Relaxed structures: P42/mnm TiO2(100) on Fm-3m KBr(100)

3 cells of TiO2(100) on 2 of KBr(100), with [010] along [011]; the film is strained by +4.3% and +0.9% in the plane and −2.8% along its normal. The learned potential PET-MAD placed the film on the substrate, for up to three pairs of terminations. DFT then relaxed up to 6 Å on each side of the interface, with the rest of the substrate held and the rest of the film rigid, and the same atoms of each slab alone.

The interface (12 Br, 12 K, 48 O and 24 Ti atoms), relaxed in r2SCAN+rVV10:
96
Lattice="4.6282 0 0 0 9.2563 0 0 0 50.4" pbc="T T F"
K 2.315 2.314 7.04
Br 0 4.626 7.024
K 2.315 6.942 7.04
Br 0 9.254 7.024
K 0.012 0.008 10.294
Br 2.309 2.313 10.305
K 0.012 4.636 10.294
Br 2.309 6.941 10.305
Br 0 0 13.575
K 2.314 2.314 13.575
Br 0 4.628 13.575
K 2.314 6.942 13.575
K 0 0 16.848
Br 2.314 2.314 16.848
K 0 4.628 16.848
Br 2.314 6.942 16.848
Br 0.006 4.621 20.072
K 2.319 2.305 20.173
K 2.319 6.941 20.161
Br 0.005 9.254 20.184
K 4.624 4.623 23.262
Br 2.342 6.868 23.509
K 4.601 9.243 23.478
Br 2.341 2.379 23.558
O 0.342 1.437 25.933
O 0.405 4.584 25.874
O 0.346 7.719 25.932
Ti 0.912 3.008 26.751
Ti 0.911 6.152 26.763
Ti 0.914 9.206 26.886
O 2.105 1.51 27.609
O 2.104 4.58 27.598
O 2.105 7.651 27.613
O 4.327 3.037 28.111
O 4.325 6.124 28.117
O 4.308 9.208 28.192
Ti 3.287 1.513 29.028
Ti 3.301 4.583 28.968
Ti 3.283 7.658 29.035
O 2.511 3.043 29.891
O 2.509 6.119 29.892
O 2.484 9.21 29.894
O 0.203 4.581 30.349
O 0.19 1.5 30.354
O 0.19 7.662 30.355
Ti 1.018 3.033 31.246
Ti 1.018 6.119 31.246
Ti 1.018 9.204 31.246
O 1.895 1.494 32.14
O 1.895 4.58 32.14
O 1.895 7.665 32.14
O 4.207 3.041 32.579
O 4.207 6.126 32.579
O 4.207 9.212 32.579
Ti 3.333 1.492 33.474
Ti 3.333 4.577 33.474
Ti 3.333 7.662 33.474
O 2.455 3.031 34.37
O 2.455 6.116 34.37
O 2.455 9.202 34.37
O 0.143 1.486 34.807
O 0.143 4.571 34.807
O 0.143 7.657 34.807
Ti 1.018 3.033 35.703
Ti 1.018 6.119 35.703
Ti 1.018 9.204 35.703
O 1.895 1.494 36.598
O 1.895 4.58 36.598
O 1.895 7.665 36.598
O 4.207 3.041 37.037
O 4.207 6.126 37.037
O 4.207 9.212 37.037
Ti 3.333 1.492 37.931
Ti 3.333 4.577 37.931
Ti 3.333 7.662 37.931
O 2.527 3.039 38.837
O 2.527 6.125 38.837
O 2.527 9.21 38.837
O 0.198 1.496 39.283
O 0.198 4.582 39.283
O 0.198 7.667 39.283
Ti 0.968 3.039 40.162
Ti 0.968 6.124 40.162
Ti 0.968 9.21 40.162
O 1.996 1.494 41.063
O 1.996 4.579 41.063
O 1.996 7.665 41.063
O 4.428 3.042 41.566
O 4.428 6.128 41.566
O 4.428 9.213 41.566
Ti 3.222 1.486 42.384
Ti 3.222 4.572 42.384
Ti 3.222 7.657 42.384
O 2.757 3.035 43.313
O 2.757 6.12 43.313
O 2.757 9.206 43.313

The strained slab of P42/mnm TiO2(100) alone (48 O and 24 Ti atoms), relaxed in r2SCAN+rVV10:
72
Lattice="4.6282 0 0 0 9.2563 0 0 0 30.72" pbc="T T F"
O 0.419 1.497 6.638
O 0.419 4.583 6.638
O 0.419 7.668 6.638
Ti 0.883 3.038 7.566
Ti 0.883 6.124 7.566
Ti 0.883 9.209 7.566
O 2.073 1.499 8.394
O 2.073 4.585 8.394
O 2.073 7.67 8.394
O 4.28 3.041 8.889
O 4.28 6.126 8.889
O 4.28 9.211 8.889
Ti 3.262 1.497 9.785
Ti 3.262 4.582 9.784
Ti 3.262 7.668 9.784
O 2.488 3.041 10.671
O 2.488 6.126 10.671
O 2.488 9.211 10.671
O 0.18 1.499 11.115
O 0.18 4.584 11.115
O 0.18 7.669 11.115
Ti 0.995 3.036 12.016
Ti 0.995 6.122 12.016
Ti 0.995 9.207 12.016
O 1.871 1.497 12.91
O 1.871 4.583 12.91
O 1.871 7.668 12.91
O 4.183 3.044 13.35
O 4.183 6.129 13.35
O 4.183 9.215 13.35
Ti 3.309 1.495 14.244
Ti 3.309 4.58 14.244
Ti 3.309 7.665 14.244
O 2.431 3.034 15.141
O 2.431 6.119 15.141
O 2.431 9.205 15.141
O 0.119 1.489 15.577
O 0.119 4.574 15.577
O 0.119 7.66 15.577
Ti 0.995 3.036 16.474
Ti 0.995 6.122 16.474
Ti 0.995 9.207 16.474
O 1.871 1.497 17.368
O 1.871 4.583 17.368
O 1.871 7.668 17.368
O 4.183 3.044 17.808
O 4.183 6.129 17.808
O 4.183 9.215 17.808
Ti 3.309 1.495 18.702
Ti 3.309 4.58 18.702
Ti 3.309 7.665 18.702
O 2.503 3.042 19.608
O 2.503 6.128 19.608
O 2.503 9.213 19.608
O 0.174 1.5 20.053
O 0.174 4.585 20.053
O 0.174 7.67 20.053
Ti 0.944 3.042 20.933
Ti 0.944 6.127 20.933
Ti 0.944 9.213 20.933
O 1.972 1.497 21.833
O 1.972 4.582 21.833
O 1.972 7.668 21.833
O 4.404 3.046 22.336
O 4.404 6.131 22.336
O 4.404 9.216 22.336
Ti 3.199 1.489 23.154
Ti 3.199 4.575 23.154
Ti 3.199 7.66 23.154
O 2.734 3.038 24.084
O 2.734 6.123 24.084
O 2.734 9.209 24.084
